Relaxed structures from a DFT study of H2S adsorbed on hydroxylated α-Al2O3(0001), with 15.3 bridging OH per nm²

They can include metastable forms and reference structures, such as a clean host or a free molecule. Learned potentials proposed many of the starting structures, and made any amorphous part.

A slab (Al49H23O84S), relaxed in r2SCAN+rVV10 with the first 35 atoms held:
157
Lattice="12.5758 0 0 -6.2879 10.891 0 0 0 24" pbc="T T F"
Al 0.001 0 5
Al 8.085 1.556 5
Al 3.594 3.112 5
Al -0.897 4.668 5
Al 7.187 6.224 5
Al 2.696 7.78 5
Al -1.796 9.335 5
O 11.002 0.59 5.137
O 1.299 1.069 5.137
O 3.871 1.453 5.137
O 6.511 2.146 5.137
O 9.383 2.625 5.137
O -0.621 3.009 5.137
O 2.019 3.702 5.137
O 4.892 4.181 5.137
O 7.464 4.565 5.137
O -2.472 5.258 5.137
O 0.401 5.737 5.137
O 2.972 6.121 5.137
O 5.612 6.814 5.137
O -4.091 7.293 5.137
O -1.519 7.677 5.137
O 1.121 8.369 5.137
O 3.994 8.848 5.137
O 6.565 9.233 5.137
O -3.37 9.925 5.137
O -0.498 10.404 5.137
O 2.074 10.789 5.137
Al 5.391 1.038 6.002
Al 0.899 2.594 6.002
Al 8.984 4.149 6.002
Al 4.492 5.705 6.002
Al 0.001 7.261 6.002
Al -4.49 8.817 6.002
Al 3.594 10.373 6.002
Al 2.695 0.52 6.28
Al 10.78 2.075 6.28
Al 6.289 3.631 6.282
Al 1.798 5.187 6.281
Al -2.694 6.742 6.281
Al 5.39 8.298 6.281
Al 0.899 9.854 6.28
O 4.275 0.065 7.281
O 6.788 0.559 7.278
O 9.597 0.933 7.278
O -0.216 1.622 7.279
O 2.298 2.115 7.278
O 5.106 2.488 7.28
O 7.868 3.177 7.281
O 10.381 3.671 7.277
O 0.615 4.045 7.278
O 3.377 4.733 7.281
O 5.891 5.227 7.279
O 8.699 5.601 7.279
O -1.114 6.289 7.28
O 1.399 6.782 7.278
O 4.209 7.156 7.279
O 6.971 7.845 7.281
O -3.092 8.339 7.278
O -0.283 8.712 7.278
O 2.479 9.4 7.28
O 4.992 9.894 7.277
O -4.774 10.268 7.279
Al 0.001 0 8.149
Al -1.794 9.334 8.145
Al 8.086 1.555 8.151
Al 3.594 3.111 8.152
Al -0.897 4.666 8.151
Al 7.188 6.222 8.152
Al 2.697 7.778 8.151
Al 5.387 1.039 8.611
Al 0.895 2.596 8.611
Al 8.98 4.15 8.612
Al 4.49 5.706 8.613
Al 0 7.26 8.61
Al -4.494 8.818 8.612
Al 3.59 10.373 8.611
O 8.359 0.121 9.463
O 11.185 0.478 9.464
O 1.111 0.964 9.461
O 3.868 1.674 9.468
O 6.693 2.034 9.469
O 9.196 2.52 9.465
O -0.624 3.233 9.462
O 2.204 3.59 9.466
O 4.706 4.075 9.468
O 7.462 4.79 9.465
O -2.289 5.146 9.466
O 0.214 5.631 9.465
O 2.971 6.343 9.464
O 5.797 6.702 9.47
O 8.3 7.19 9.468
O -1.521 7.899 9.459
O 1.306 8.257 9.466
O 3.807 8.743 9.466
O 6.563 9.456 9.464
O -3.187 9.814 9.474
O -0.683 10.297 9.465
Al 2.687 0.52 10.387
Al 10.779 2.073 10.387
Al 6.291 3.63 10.39
Al 1.798 5.184 10.389
Al -2.693 6.739 10.386
Al 5.39 8.297 10.39
Al 0.904 9.852 10.388
Al 12.551 0.02 10.718
Al 8.062 1.576 10.723
Al 3.574 3.132 10.725
Al -0.92 4.686 10.722
Al 7.166 6.245 10.725
Al 2.674 7.798 10.723
Al -1.809 9.345 10.708
O 6.935 0.443 11.608
H 4.841 0.609 11.637
O 9.603 1.098 11.566
O -0.426 1.542 11.622
O 2.439 2.001 11.598
H 0.326 2.159 11.644
O 5.114 2.653 11.571
O 7.662 3.097 11.628
O -2.048 3.556 11.607
O 0.62 4.211 11.567
O 3.17 4.651 11.63
O 6.042 5.112 11.612
O 8.708 5.772 11.569
O -1.32 6.209 11.625
O 1.547 6.666 11.608
H -0.563 6.819 11.646
O 4.215 7.322 11.569
O 6.766 7.768 11.631
O -2.929 8.226 11.618
H 7.514 8.389 11.646
O -0.273 8.877 11.563
O 2.273 9.32 11.627
O 5.138 9.78 11.607
H 3.026 9.934 11.65
O -4.773 10.447 11.575
O -2.198 10.879 11.62
H 8.418 3.708 11.651
H 3.922 5.267 11.655
H 7.318 0.161 12.441
H -1.662 3.274 12.44
H 6.433 4.829 12.441
H 1.932 6.386 12.442
H -2.509 7.926 12.429
H 5.523 9.508 12.443
H 9.777 1.342 12.474
H 2.745 1.758 12.474
H 5.277 2.912 12.477
H 0.786 4.462 12.476
H 8.883 6.02 12.476
H 4.38 7.577 12.476
H -0.104 9.101 12.478
H -4.662 10.734 12.485
H -2.656 10.441 13.332
H -3.939 9.169 14.056
S -3.194 10.162 14.567

A slab (Al49H23O84S), relaxed in r2SCAN+rVV10 with the first 35 atoms held:
157
Lattice="12.5758 0 0 -6.2879 10.891 0 0 0 24" pbc="T T F"
Al 0.001 0 5
Al 8.085 1.556 5
Al 3.594 3.112 5
Al -0.897 4.668 5
Al 7.187 6.224 5
Al 2.696 7.78 5
Al -1.796 9.335 5
O 11.002 0.59 5.137
O 1.299 1.069 5.137
O 3.871 1.453 5.137
O 6.511 2.146 5.137
O 9.383 2.625 5.137
O -0.621 3.009 5.137
O 2.019 3.702 5.137
O 4.892 4.181 5.137
O 7.464 4.565 5.137
O -2.472 5.258 5.137
O 0.401 5.737 5.137
O 2.972 6.121 5.137
O 5.612 6.814 5.137
O -4.091 7.293 5.137
O -1.519 7.677 5.137
O 1.121 8.369 5.137
O 3.994 8.848 5.137
O 6.565 9.233 5.137
O -3.37 9.925 5.137
O -0.498 10.404 5.137
O 2.074 10.789 5.137
Al 5.391 1.038 6.002
Al 0.899 2.594 6.002
Al 8.984 4.149 6.002
Al 4.492 5.705 6.002
Al 0.001 7.261 6.002
Al -4.49 8.817 6.002
Al 3.594 10.373 6.002
Al 2.696 0.519 6.281
Al 10.78 2.075 6.28
Al 6.289 3.631 6.28
Al 1.797 5.187 6.281
Al -2.693 6.743 6.28
Al 5.39 8.299 6.28
Al 0.898 9.854 6.28
O 4.275 0.065 7.281
O 6.789 0.559 7.278
O 9.598 0.933 7.279
O -0.216 1.621 7.28
O 2.298 2.115 7.278
O 5.106 2.49 7.279
O 7.869 3.177 7.28
O 10.382 3.671 7.277
O 0.615 4.044 7.278
O 3.377 4.733 7.281
O 5.89 5.228 7.277
O 8.7 5.6 7.277
O -1.114 6.289 7.28
O 1.399 6.782 7.278
O 4.208 7.157 7.28
O 6.969 7.845 7.28
O -3.092 8.339 7.278
O -0.284 8.712 7.279
O 2.479 9.401 7.28
O 4.992 9.894 7.278
O -4.775 10.268 7.279
Al 0.001 -0.001 8.15
Al 7.189 6.222 8.145
Al 2.695 7.778 8.149
Al 8.085 1.555 8.151
Al 3.595 3.11 8.151
Al -0.897 4.666 8.151
Al -1.795 9.333 8.153
Al 5.387 1.037 8.612
Al 0.896 2.594 8.612
Al 8.983 4.149 8.611
Al 4.488 5.706 8.611
Al -0.004 7.261 8.613
Al -4.492 8.817 8.609
Al 3.59 10.376 8.61
O 8.359 0.121 9.463
O 11.186 0.478 9.466
O 1.113 0.963 9.466
O 3.87 1.678 9.464
O 6.694 2.034 9.467
O 9.196 2.519 9.465
O -0.622 3.232 9.463
O 2.204 3.59 9.468
O 4.706 4.078 9.467
O 7.459 4.787 9.456
O -2.287 5.145 9.465
O 0.216 5.631 9.464
O 2.972 6.345 9.465
O 5.795 6.702 9.472
O 8.299 7.186 9.463
O -1.523 7.9 9.464
O 1.305 8.257 9.466
O 3.806 8.745 9.464
O 6.563 9.454 9.464
O -3.188 9.812 9.468
O -0.685 10.299 9.466
Al 2.698 0.517 10.387
Al 10.781 2.074 10.388
Al 6.288 3.629 10.385
Al 1.798 5.185 10.389
Al -2.692 6.738 10.395
Al 5.383 8.3 10.38
Al 0.898 9.853 10.388
Al 12.555 0.024 10.72
Al 8.062 1.576 10.722
Al 3.571 3.132 10.724
Al -0.919 4.688 10.722
Al 7.174 6.234 10.707
Al 2.672 7.799 10.72
Al -1.819 9.352 10.727
O 6.936 0.445 11.607
O 9.603 1.099 11.567
O -0.424 1.541 11.628
O 2.447 1.998 11.609
O 5.114 2.661 11.568
O 7.663 3.1 11.624
O -2.048 3.556 11.604
H 8.419 3.713 11.644
O 0.622 4.21 11.567
O 3.17 4.653 11.63
O 6.054 5.118 11.622
O 8.708 5.768 11.561
O -1.318 6.209 11.624
O 1.549 6.668 11.609
H -0.568 6.826 11.649
O 4.217 7.33 11.576
O 6.785 7.778 11.613
O -2.949 8.223 11.609
H 7.534 8.403 11.586
O -0.276 8.877 11.566
O 2.273 9.321 11.626
O 5.14 9.78 11.604
H 3.022 9.94 11.645
O -4.769 10.431 11.567
O -2.22 10.875 11.628
H 4.823 0.597 11.652
H 0.327 2.159 11.653
H 3.923 5.268 11.658
H 7.32 0.163 12.441
H 2.835 1.715 12.439
H -1.674 3.286 12.445
H 6.486 4.809 12.423
H 1.935 6.385 12.441
H 9.772 1.353 12.474
H 5.279 2.921 12.474
H 0.786 4.463 12.475
H 8.844 5.982 12.488
H 4.344 7.627 12.477
H -2.59 7.93 12.45
H -0.108 9.117 12.477
H 5.512 9.525 12.452
H -4.6 10.682 12.475
H 7.096 7.384 13.389
S 7.638 7.122 14.621
H 6.765 6.133 14.871

A slab (Al49H23O84S), relaxed in r2SCAN+rVV10 with the first 35 atoms held:
157
Lattice="12.5758 0 0 -6.2879 10.891 0 0 0 24" pbc="T T F"
Al 0.001 0 5
Al 8.085 1.556 5
Al 3.594 3.112 5
Al -0.897 4.668 5
Al 7.187 6.224 5
Al 2.696 7.78 5
Al -1.796 9.335 5
O 11.002 0.59 5.137
O 1.299 1.069 5.137
O 3.871 1.453 5.137
O 6.511 2.146 5.137
O 9.383 2.625 5.137
O -0.621 3.009 5.137
O 2.019 3.702 5.137
O 4.892 4.181 5.137
O 7.464 4.565 5.137
O -2.472 5.258 5.137
O 0.401 5.737 5.137
O 2.972 6.121 5.137
O 5.612 6.814 5.137
O -4.091 7.293 5.137
O -1.519 7.677 5.137
O 1.121 8.369 5.137
O 3.994 8.848 5.137
O 6.565 9.233 5.137
O -3.37 9.925 5.137
O -0.498 10.404 5.137
O 2.074 10.789 5.137
Al 5.391 1.038 6.002
Al 0.899 2.594 6.002
Al 8.984 4.149 6.002
Al 4.492 5.705 6.002
Al 0.001 7.261 6.002
Al -4.49 8.817 6.002
Al 3.594 10.373 6.002
Al 2.696 0.519 6.281
Al 10.78 2.075 6.281
Al 6.289 3.631 6.281
Al 1.797 5.186 6.281
Al -2.694 6.742 6.281
Al 5.391 8.299 6.281
Al 0.898 9.855 6.28
O 4.275 0.066 7.28
O 6.789 0.559 7.278
O 9.597 0.932 7.28
O -0.217 1.621 7.281
O 2.297 2.115 7.278
O 5.106 2.489 7.279
O 7.869 3.177 7.281
O 10.382 3.67 7.279
O 0.615 4.045 7.279
O 3.377 4.733 7.28
O 5.891 5.227 7.278
O 8.7 5.6 7.279
O -1.114 6.289 7.281
O 1.399 6.783 7.278
O 4.208 7.156 7.278
O 6.97 7.845 7.281
O -3.092 8.338 7.277
O -0.283 8.712 7.279
O 2.478 9.401 7.281
O 4.992 9.894 7.279
O -4.775 10.268 7.278
Al 2.697 7.778 8.145
Al 8.085 1.555 8.152
Al 3.594 3.11 8.151
Al -0.897 4.667 8.152
Al 7.189 6.222 8.152
Al -1.796 9.334 8.15
Al -6.286 10.89 8.152
Al 5.386 1.04 8.611
Al 0.896 2.594 8.612
Al 8.981 4.15 8.613
Al 4.491 5.704 8.611
Al -0.003 7.262 8.613
Al -4.494 8.817 8.612
Al 3.591 10.374 8.611
O 8.359 0.118 9.468
O 11.185 0.477 9.47
O 1.111 0.964 9.466
O 3.868 1.677 9.463
O 6.695 2.034 9.467
O 9.197 2.519 9.468
O -0.622 3.233 9.465
O 2.202 3.59 9.467
O 4.706 4.076 9.466
O 7.462 4.787 9.464
O -2.288 5.145 9.468
O 0.215 5.634 9.467
O 2.969 6.343 9.46
O 5.797 6.701 9.467
O 8.299 7.187 9.466
O -1.522 7.9 9.463
O 1.306 8.259 9.473
O 3.809 8.742 9.465
O 6.563 9.456 9.463
O -3.188 9.813 9.466
O -0.686 10.299 9.462
Al 2.696 0.518 10.387
Al 10.783 2.074 10.389
Al 6.289 3.628 10.389
Al 1.796 5.184 10.39
Al -2.693 6.741 10.39
Al 5.396 8.297 10.388
Al 0.889 9.855 10.387
Al 12.555 0.021 10.724
Al 8.065 1.576 10.725
Al 3.57 3.132 10.722
Al -0.92 4.689 10.724
Al 7.166 6.242 10.723
Al 2.684 7.787 10.706
Al -1.821 9.354 10.721
O 6.93 0.446 11.597
H 4.818 0.602 11.645
O 9.605 1.096 11.572
O -0.422 1.542 11.628
O 2.443 2 11.607
O 5.111 2.657 11.569
O 7.662 3.095 11.63
O -2.045 3.554 11.61
O 0.621 4.219 11.572
O 3.17 4.654 11.625
O 6.039 5.111 11.609
H 3.924 5.267 11.648
O 8.706 5.766 11.568
O -1.323 6.21 11.628
O 1.557 6.677 11.615
O 4.219 7.321 11.562
O 6.765 7.765 11.627
O -2.944 8.223 11.61
O -0.279 8.891 11.571
O 2.299 9.325 11.617
O 5.139 9.779 11.609
H 3.049 9.947 11.636
O -4.769 10.433 11.566
O -2.222 10.878 11.623
H 0.332 2.155 11.652
H 8.413 3.713 11.653
H -0.572 6.826 11.658
H 7.52 8.378 11.65
H 2.829 1.72 12.44
H -1.651 3.275 12.44
H 6.427 4.831 12.441
H 1.947 6.388 12.445
H -2.557 7.948 12.444
H 5.526 9.491 12.439
H 7.23 0.197 12.474
H 9.769 1.364 12.475
H 5.272 2.918 12.475
H 0.786 4.478 12.478
H 8.878 6.018 12.475
H 4.385 7.538 12.479
H -0.165 9.129 12.496
H -4.595 10.679 12.474
H 1.865 8.873 13.273
S 1.31 8.476 14.475
H 1.942 9.431 15.175

A slab (Al49H23O84S), relaxed in r2SCAN+rVV10 with the first 35 atoms held:
157
Lattice="12.5758 0 0 -6.2879 10.891 0 0 0 24" pbc="T T F"
Al 0.001 0 5
Al 8.085 1.556 5
Al 3.594 3.112 5
Al -0.897 4.668 5
Al 7.187 6.224 5
Al 2.696 7.78 5
Al -1.796 9.335 5
O 11.002 0.59 5.137
O 1.299 1.069 5.137
O 3.871 1.453 5.137
O 6.511 2.146 5.137
O 9.383 2.625 5.137
O -0.621 3.009 5.137
O 2.019 3.702 5.137
O 4.892 4.181 5.137
O 7.464 4.565 5.137
O -2.472 5.258 5.137
O 0.401 5.737 5.137
O 2.972 6.121 5.137
O 5.612 6.814 5.137
O -4.091 7.293 5.137
O -1.519 7.677 5.137
O 1.121 8.369 5.137
O 3.994 8.848 5.137
O 6.565 9.233 5.137
O -3.37 9.925 5.137
O -0.498 10.404 5.137
O 2.074 10.789 5.137
Al 5.391 1.038 6.002
Al 0.899 2.594 6.002
Al 8.984 4.149 6.002
Al 4.492 5.705 6.002
Al 0.001 7.261 6.002
Al -4.49 8.817 6.002
Al 3.594 10.373 6.002
Al 2.696 0.519 6.28
Al 10.78 2.075 6.281
Al 6.289 3.631 6.281
Al 1.797 5.187 6.281
Al -2.695 6.743 6.28
Al 5.391 8.299 6.281
Al 0.899 9.854 6.281
O 4.276 0.066 7.28
O 6.789 0.559 7.278
O 9.597 0.933 7.279
O -0.216 1.622 7.281
O 2.297 2.116 7.278
O 5.107 2.489 7.278
O 7.869 3.177 7.281
O 10.382 3.67 7.277
O 0.615 4.046 7.279
O 3.377 4.733 7.281
O 5.891 5.227 7.278
O 8.699 5.601 7.278
O -1.114 6.289 7.28
O 1.4 6.784 7.28
O 4.208 7.156 7.28
O 6.97 7.845 7.28
O -3.092 8.338 7.277
O -0.282 8.712 7.28
O 2.478 9.4 7.282
O 4.992 9.895 7.278
O -4.775 10.268 7.278
Al -0.898 4.666 8.149
Al -1.796 9.334 8.15
Al 0.001 -0.001 8.151
Al 8.086 1.554 8.152
Al 3.596 3.11 8.15
Al 7.188 6.222 8.151
Al 2.697 7.778 8.153
Al 5.388 1.037 8.612
Al 0.896 2.594 8.611
Al 8.98 4.149 8.611
Al 4.49 5.706 8.611
Al -0.002 7.264 8.61
Al -4.494 8.819 8.61
Al 3.591 10.375 8.613
O 8.36 0.12 9.466
O 11.186 0.48 9.469
O 1.113 0.965 9.465
O 3.868 1.676 9.462
O 6.695 2.033 9.467
O 9.197 2.52 9.467
O -0.621 3.235 9.464
O 2.202 3.59 9.468
O 4.706 4.075 9.465
O 7.462 4.788 9.463
O -2.288 5.145 9.463
O 0.218 5.637 9.468
O 2.972 6.345 9.466
O 5.796 6.702 9.467
O 8.297 7.188 9.464
O -1.524 7.899 9.46
O 1.303 8.252 9.479
O 3.808 8.745 9.467
O 6.564 9.457 9.462
O -3.187 9.813 9.464
O -0.684 10.298 9.465
Al 2.696 0.517 10.387
Al 10.781 2.076 10.391
Al 6.29 3.628 10.387
Al 1.799 5.183 10.38
Al -2.701 6.74 10.384
Al 5.395 8.3 10.386
Al 0.899 9.854 10.393
Al 12.555 0.024 10.723
Al 8.063 1.576 10.725
Al 3.572 3.127 10.721
Al -0.917 4.688 10.718
Al 7.163 6.243 10.723
Al 2.68 7.805 10.726
Al -1.822 9.354 10.718
O 6.936 0.444 11.61
H 4.821 0.599 11.648
O 9.605 1.103 11.57
O -0.422 1.545 11.628
O 2.444 2 11.606
O 5.114 2.653 11.565
O 7.661 3.098 11.628
O -2.043 3.562 11.61
O 0.623 4.226 11.574
O 3.182 4.654 11.624
O 6.036 5.111 11.608
H 3.952 5.25 11.632
O 8.704 5.767 11.569
O -1.321 6.216 11.61
H -0.598 6.863 11.585
O 4.223 7.327 11.567
O 6.766 7.766 11.626
O -2.944 8.223 11.608
H 7.522 8.377 11.648
O -0.279 8.875 11.565
O 2.274 9.323 11.631
O 5.143 9.781 11.609
O -4.768 10.435 11.565
O -2.219 10.875 11.624
H 0.331 2.159 11.656
H 8.413 3.714 11.652
O 1.592 6.659 11.657
H 3.024 9.941 11.654
H 7.317 0.158 12.443
H 2.825 1.722 12.442
H -1.655 3.287 12.444
H 6.424 4.828 12.439
H 2.11 6.284 12.377
H 5.538 9.498 12.437
H 9.773 1.358 12.477
H 5.284 2.898 12.473
H 0.759 4.51 12.479
H 8.874 6.03 12.473
H 4.395 7.585 12.472
H -2.565 7.964 12.452
H -0.163 9.127 12.482
H -4.592 10.676 12.474
H 0.445 7.115 13.393
S -0.333 6.964 14.486
H 0.569 7.543 15.297
